Relaxed structures: Pm-3m LaPd3(111) on 4H SiC(10-10)

2 cells of LaPd3(111) on 2 of SiC(10-10), with [10-1] along [1-210]; the film is strained by +3.9% and −1.8% in the plane and −0.8% along its normal. The learned potential PET-MAD placed the film on the substrate, for up to three pairs of terminations. DFT then relaxed up to 6 Å on each side of the interface, with the rest of the substrate held and the rest of the film rigid, and the same atoms of each slab alone.

The interface (56 C, 10 La, 30 Pd and 56 Si atoms), relaxed in r2SCAN+rVV10:
152
Lattice="6.1479 0 0 0 10.0628 0 0 0 43.2" pbc="T T F"
C 1.536 0.694 7.07
C 4.61 0.694 7.07
Si 1.536 2.399 7.131
Si 4.61 2.399 7.131
C 3.072 3.258 7.688
C 6.146 3.258 7.688
Si 3.072 9.985 7.679
Si 6.146 9.985 7.679
C 3.071 8.194 7.916
C 6.146 8.194 7.916
Si 3.072 5.066 7.985
Si 6.146 5.066 7.985
C 1.536 5.689 8.722
C 4.61 5.689 8.722
Si 1.535 7.62 8.65
Si 4.609 7.62 8.65
C 3.073 0.627 9.596
C 6.147 0.627 9.596
Si 0 2.467 9.631
Si 3.074 2.467 9.631
Si 1.536 0.002 10.467
Si 4.61 0.002 10.467
C 1.536 3.169 10.455
C 4.61 3.169 10.455
Si 1.537 5.047 10.527
Si 4.611 5.047 10.527
C 1.536 8.179 10.504
C 4.61 8.179 10.504
C 3.073 5.664 11.372
C 6.147 5.664 11.372
Si 0 7.579 11.365
Si 3.074 7.579 11.365
C 1.537 0.625 12.261
C 4.611 0.625 12.261
Si 1.537 2.516 12.261
Si 4.611 2.516 12.261
Si 0 0.001 13.148
Si 3.074 0.001 13.148
C 0 3.147 13.148
C 3.074 3.147 13.148
Si 0 5.033 13.148
Si 3.074 5.033 13.148
C 0 8.178 13.148
C 3.074 8.178 13.148
C 1.537 5.656 14.036
C 4.611 5.656 14.036
Si 1.537 7.548 14.036
Si 4.611 7.548 14.036
C 0 0.625 14.923
C 3.074 0.625 14.923
Si 0 2.516 14.923
Si 3.074 2.516 14.923
Si 1.537 0.001 15.81
Si 4.611 0.001 15.81
C 1.537 3.147 15.81
C 4.611 3.147 15.81
Si 1.537 5.033 15.81
Si 4.611 5.033 15.81
C 1.537 8.178 15.81
C 4.611 8.178 15.81
C 0 5.656 16.698
C 3.074 5.656 16.698
Si 0 7.548 16.698
Si 3.074 7.548 16.698
C 1.537 0.625 17.585
C 4.611 0.625 17.585
Si 1.537 2.516 17.585
Si 4.611 2.516 17.585
Si 0 0.001 18.473
Si 3.074 0.001 18.473
C 0 3.147 18.473
C 3.074 3.147 18.473
Si 0 5.033 18.473
Si 3.074 5.033 18.473
C 0 8.178 18.473
C 3.074 8.178 18.473
C 1.537 5.656 19.36
C 4.611 5.656 19.36
Si 1.537 7.548 19.36
Si 4.611 7.548 19.36
C 0 0.628 20.258
C 3.074 0.627 20.258
Si 0 2.521 20.259
Si 3.074 2.525 20.273
Si 1.524 5.021 21.126
Si 4.624 5.021 21.126
C 1.522 8.193 21.134
C 4.626 8.193 21.134
Si 1.537 0.016 21.15
Si 4.611 0.016 21.15
C 1.522 3.141 21.153
C 4.626 3.14 21.153
Si 3.074 7.546 21.945
C 0 5.653 22.027
C 3.074 5.675 21.95
Si 0 7.535 22.028
C 1.544 0.642 22.941
C 4.604 0.642 22.941
Si 1.538 2.536 22.984
Si 4.61 2.536 22.984
C 3.074 3.175 23.742
Si 3.074 5.012 23.691
C 3.074 8.206 23.697
Si 0 4.985 23.841
Si 3.074 0.023 23.891
Si 0 0.077 23.853
C 0 3.139 23.873
C 0 8.221 23.894
Si 1.606 7.455 24.528
Si 4.543 7.456 24.529
C 1.56 5.653 24.555
C 4.588 5.653 24.555
Pd 1.608 0.798 25.877
Pd 4.549 0.797 25.875
Pd 0.003 2.98 26.109
La 3.078 3.439 26.237
Pd 3.077 8.587 26.48
Pd 1.681 6.166 26.66
Pd 4.473 6.166 26.661
La 0.003 8.669 26.797
La 3.078 0.271 28.805
Pd 1.518 2.696 28.75
Pd 4.637 2.696 28.751
La 0.004 5.16 28.807
Pd 3.078 5.115 28.875
Pd 0.004 0.263 28.977
Pd 1.572 7.734 28.961
Pd 4.584 7.734 28.961
La 0.004 1.9 31.263
Pd 3.078 1.902 31.264
Pd 1.541 4.415 31.263
Pd 4.614 4.416 31.263
Pd 0.004 6.933 31.264
La 3.078 6.932 31.263
Pd 1.541 9.448 31.263
Pd 4.615 9.446 31.263
La 3.078 3.592 33.648
La 0.004 8.623 33.648
Pd 1.592 1.048 33.651
Pd 4.561 1.049 33.653
Pd 0.003 3.614 33.658
Pd 1.487 6.081 33.653
Pd 4.666 6.079 33.651
Pd 3.077 8.646 33.658
Pd 0.003 0.276 35.935
Pd 1.504 2.758 35.945
Pd 4.649 2.761 35.948
Pd 3.077 5.307 35.935
Pd 1.575 7.792 35.948
Pd 4.578 7.79 35.945
La 3.075 0.26 36.157
La 0.001 5.292 36.157

The strained slab of Pm-3m LaPd3(111) alone (10 La and 30 Pd atoms), relaxed in r2SCAN+rVV10:
40
Lattice="6.1479 0 0 0 10.0628 0 0 0 23.04" pbc="T T F"
La 3.078 3.577 6.606
La 0.004 8.608 6.606
Pd 1.493 1.073 6.855
Pd 4.671 1.074 6.855
Pd 0.008 3.537 6.865
Pd 1.597 6.105 6.855
Pd 4.567 6.104 6.855
Pd 3.082 8.569 6.865
Pd 0.008 0.22 9.135
La 3.082 0.233 9.146
Pd 1.593 2.773 9.134
Pd 4.57 2.774 9.133
La 0.008 5.265 9.146
Pd 3.082 5.251 9.135
Pd 1.496 7.806 9.133
Pd 4.667 7.805 9.134
La 0.007 1.927 11.522
Pd 3.082 1.929 11.522
Pd 1.545 4.442 11.522
Pd 4.618 4.443 11.522
Pd 0.007 6.96 11.522
La 3.081 6.959 11.522
Pd 1.544 9.475 11.522
Pd 4.619 9.473 11.522
Pd 1.596 1.075 13.91
Pd 4.565 1.076 13.912
Pd 0.007 3.641 13.917
La 3.082 3.619 13.907
Pd 1.491 6.108 13.912
Pd 4.67 6.106 13.91
La 0.008 8.65 13.907
Pd 3.081 8.673 13.917
Pd 0.006 0.303 16.194
Pd 1.507 2.786 16.203
Pd 4.652 2.788 16.206
Pd 3.08 5.334 16.194
Pd 1.578 7.819 16.206
Pd 4.581 7.817 16.203
La 3.078 0.287 16.416
La 0.004 5.319 16.416
